Relaxed structures: Fm-3m Al(111) on P-3m1 ZrTe2(0001)

19 cells of Al(111) on 9 of ZrTe2(0001), with [5-3-2] along [11-20]; the film is strained by −2.4% and −2.4% in the plane and +2.0% along its normal. The learned potential PET-MAD placed the film on the substrate, for up to three pairs of terminations. DFT then relaxed up to 6 Å on each side of the interface, with the rest of the substrate held and the rest of the film rigid, and the same atoms of each slab alone.

The interface (Al114Te36Zr18), relaxed in r2SCAN+rVV10:
168
Lattice="11.9655 0 0 -5.9828 10.3625 0 0 0 38.4" pbc="T T F"
Te 1.988 1.147 6.732
Te 5.976 1.147 6.732
Te 9.965 1.147 6.732
Te -0.006 4.601 6.732
Te 3.982 4.601 6.732
Te 7.971 4.601 6.732
Te -2.001 8.055 6.732
Te 1.988 8.055 6.732
Te 5.976 8.055 6.732
Zr 1.981 3.439 8.5
Zr 5.969 3.439 8.5
Zr 9.958 3.439 8.5
Zr -0.013 6.893 8.5
Zr 3.975 6.893 8.5
Zr 7.964 6.893 8.5
Zr -2.007 10.347 8.5
Zr 1.981 10.347 8.5
Zr 5.97 10.347 8.5
Te -0.012 2.299 10.263
Te 3.977 2.299 10.263
Te 7.965 2.299 10.263
Te -2.006 5.753 10.263
Te 1.982 5.753 10.263
Te 5.971 5.753 10.263
Te -4 9.207 10.263
Te -0.012 9.207 10.263
Te 3.977 9.207 10.263
Te 5.964 1.145 13.407
Te 9.966 1.141 13.421
Te -0.025 4.611 13.416
Te 3.962 4.592 13.412
Te 7.965 4.612 13.401
Te -2.006 8.075 13.45
Te 1.992 8.053 13.417
Te 1.968 1.143 13.467
Te 5.98 8.05 13.46
Zr 5.977 3.451 15.14
Zr 3.993 0.024 15.188
Zr 7.955 0.002 15.151
Zr 1.956 3.478 15.167
Zr 9.932 3.453 15.152
Zr -0.002 6.912 15.162
Zr 3.966 6.876 15.164
Zr 7.982 6.881 15.184
Zr 5.937 10.355 15.197
Te -0.052 2.315 16.968
Te 3.967 2.35 16.966
Te 7.946 2.299 16.961
Te -1.974 5.742 16.977
Te 5.981 5.724 16.971
Te 1.97 5.761 16.987
Te -3.991 9.205 16.961
Te 0.006 9.222 16.981
Te 3.94 9.172 16.973
Al -0.673 2.599 19.848
Al 4.044 3.149 19.849
Al -3.822 9.151 19.823
Al 6.253 4.791 19.892
Al -0.989 5.335 19.911
Al 3.422 8.601 19.864
Al 0.897 9.697 19.904
Al 9.092 0.97 20.028
Al 6.565 2.053 19.985
Al 8.77 3.7 20.018
Al 1.526 4.235 20.034
Al 3.735 5.875 20.037
Al 1.212 6.975 19.998
Al 5.936 7.528 20.046
Al -1.316 8.056 20.043
Al 4.359 0.417 20.077
Al 1.848 1.51 20.064
Al -3.519 6.427 20.055
Al 5.629 10.243 20.083
Al 5.626 3.319 22.342
Al 1.23 0.038 22.385
Al 5.954 0.588 22.377
Al 10.667 1.147 22.384
Al 3.43 1.69 22.381
Al 8.15 2.225 22.367
Al 0.899 2.773 22.37
Al -1.605 3.861 22.352
Al 3.115 4.399 22.369
Al 7.828 4.948 22.375
Al 0.586 5.5 22.369
Al 5.32 6.036 22.368
Al -1.921 6.584 22.375
Al 2.795 7.141 22.37
Al 7.522 7.689 22.38
Al 0.284 8.229 22.364
Al 4.993 8.765 22.375
Al -2.25 9.312 22.38
Al 2.482 9.853 22.35
Al 2.798 0.229 24.698
Al 7.521 0.775 24.698
Al 0.279 1.32 24.698
Al 5.002 1.865 24.698
Al 9.725 2.411 24.698
Al 2.483 2.956 24.698
Al 7.206 3.502 24.698
Al -0.036 4.047 24.698
Al 4.687 4.592 24.698
Al -2.555 5.138 24.698
Al 2.168 5.683 24.698
Al 6.891 6.229 24.698
Al -0.351 6.774 24.698
Al 4.372 7.319 24.698
Al -2.87 7.865 24.698
Al 1.853 8.41 24.698
Al 6.576 8.956 24.698
Al -0.666 9.501 24.698
Al 4.057 10.046 24.698
Al 4.372 0.411 27.042
Al 9.095 0.956 27.042
Al 1.853 1.502 27.042
Al 6.576 2.047 27.042
Al -0.666 2.593 27.042
Al 4.057 3.138 27.042
Al 8.78 3.683 27.042
Al 1.538 4.229 27.042
Al 6.261 4.774 27.042
Al -0.981 5.32 27.042
Al 3.742 5.865 27.042
Al -3.5 6.41 27.042
Al 1.223 6.956 27.042
Al 5.947 7.501 27.042
Al -1.296 8.047 27.042
Al 3.427 8.592 27.042
Al -3.815 9.137 27.042
Al 0.908 9.683 27.042
Al 5.632 10.228 27.042
Al 1.229 0.043 29.382
Al 5.952 0.588 29.382
Al 10.675 1.134 29.382
Al 3.433 1.679 29.382
Al 8.156 2.224 29.382
Al 0.914 2.77 29.382
Al 5.637 3.315 29.382
Al -1.605 3.861 29.382
Al 3.118 4.406 29.382
Al 7.841 4.951 29.382
Al 0.599 5.497 29.382
Al 5.322 6.042 29.382
Al -1.92 6.588 29.382
Al 2.803 7.133 29.382
Al 7.526 7.678 29.382
Al 0.284 8.224 29.382
Al 5.007 8.769 29.382
Al -2.235 9.314 29.382
Al 2.488 9.86 29.382
Al 2.805 0.222 31.744
Al 7.528 0.767 31.744
Al 0.286 1.313 31.744
Al 5.009 1.858 31.744
Al 9.732 2.404 31.744
Al 2.49 2.949 31.744
Al 7.213 3.494 31.744
Al -0.029 4.04 31.744
Al 4.694 4.585 31.744
Al -2.548 5.131 31.744
Al 2.175 5.676 31.744
Al 6.898 6.221 31.744
Al -0.344 6.767 31.744
Al 4.379 7.312 31.744
Al -2.863 7.858 31.744
Al 1.86 8.403 31.744
Al 6.584 8.948 31.744
Al -0.659 9.494 31.744
Al 4.064 10.039 31.744

The strained slab of Fm-3m Al(111) alone (Al114), relaxed in r2SCAN+rVV10:
114
Lattice="11.9655 0 0 -5.9828 10.3625 0 0 0 25.6" pbc="T T F"
Al 4.37 0.415 6.944
Al 9.094 0.96 6.944
Al 1.851 1.506 6.944
Al 6.575 2.051 6.944
Al -0.668 2.596 6.944
Al 4.056 3.142 6.944
Al 8.779 3.687 6.944
Al 1.537 4.233 6.944
Al 6.26 4.778 6.944
Al -0.983 5.323 6.944
Al 3.741 5.869 6.944
Al -3.502 6.414 6.944
Al 1.222 6.96 6.944
Al 5.945 7.505 6.944
Al -1.297 8.05 6.944
Al 3.426 8.596 6.944
Al -3.816 9.141 6.944
Al 0.907 9.687 6.944
Al 5.63 10.232 6.944
Al 1.228 0.043 9.306
Al 5.952 0.589 9.306
Al 10.675 1.134 9.306
Al 3.433 1.68 9.306
Al 8.156 2.225 9.306
Al 0.914 2.77 9.306
Al 5.637 3.316 9.306
Al -1.606 3.861 9.306
Al 3.118 4.407 9.306
Al 7.841 4.952 9.306
Al 0.599 5.497 9.306
Al 5.322 6.043 9.306
Al -1.921 6.588 9.306
Al 2.803 7.134 9.306
Al 7.526 7.679 9.306
Al 0.284 8.224 9.306
Al 5.007 8.77 9.306
Al -2.235 9.315 9.306
Al 2.488 9.861 9.306
Al 2.802 0.23 11.628
Al 7.525 0.775 11.628
Al 0.283 1.32 11.628
Al 5.006 1.866 11.628
Al 9.73 2.411 11.628
Al 2.487 2.956 11.628
Al 7.211 3.502 11.628
Al -0.032 4.047 11.628
Al 4.692 4.593 11.628
Al -2.551 5.138 11.628
Al 2.172 5.683 11.628
Al 6.896 6.229 11.628
Al -0.347 6.774 11.628
Al 4.377 7.32 11.628
Al -2.866 7.865 11.628
Al 1.858 8.41 11.628
Al 6.581 8.956 11.628
Al -0.661 9.501 11.628
Al 4.062 10.046 11.628
Al 4.377 0.411 13.971
Al 9.1 0.957 13.971
Al 1.858 1.502 13.971
Al 6.581 2.047 13.971
Al -0.661 2.593 13.971
Al 4.062 3.138 13.971
Al 8.785 3.684 13.971
Al 1.543 4.229 13.971
Al 6.266 4.774 13.971
Al -0.976 5.32 13.971
Al 3.747 5.865 13.971
Al -3.495 6.411 13.971
Al 1.228 6.956 13.971
Al 5.951 7.501 13.971
Al -1.291 8.047 13.971
Al 3.432 8.592 13.971
Al -3.81 9.138 13.971
Al 0.913 9.683 13.971
Al 5.636 10.228 13.971
Al 1.233 0.043 16.312
Al 5.956 0.588 16.312
Al 10.68 1.134 16.312
Al 3.437 1.679 16.312
Al 8.161 2.224 16.312
Al 0.918 2.77 16.312
Al 5.641 3.315 16.312
Al -1.601 3.861 16.312
Al 3.122 4.406 16.312
Al 7.846 4.951 16.312
Al 0.603 5.497 16.312
Al 5.327 6.042 16.312
Al -1.916 6.588 16.312
Al 2.808 7.133 16.312
Al 7.531 7.678 16.312
Al 0.289 8.224 16.312
Al 5.012 8.769 16.312
Al -2.231 9.315 16.312
Al 2.493 9.86 16.312
Al 2.809 0.222 18.674
Al 7.533 0.768 18.674
Al 0.29 1.313 18.674
Al 5.013 1.859 18.674
Al 9.737 2.404 18.674
Al 2.494 2.949 18.674
Al 7.218 3.495 18.674
Al -0.025 4.04 18.674
Al 4.699 4.585 18.674
Al -2.544 5.131 18.674
Al 2.18 5.676 18.674
Al 6.903 6.222 18.674
Al -0.339 6.767 18.674
Al 4.384 7.312 18.674
Al -2.858 7.858 18.674
Al 1.865 8.403 18.674
Al 6.588 8.949 18.674
Al -0.654 9.494 18.674
Al 4.069 10.039 18.674
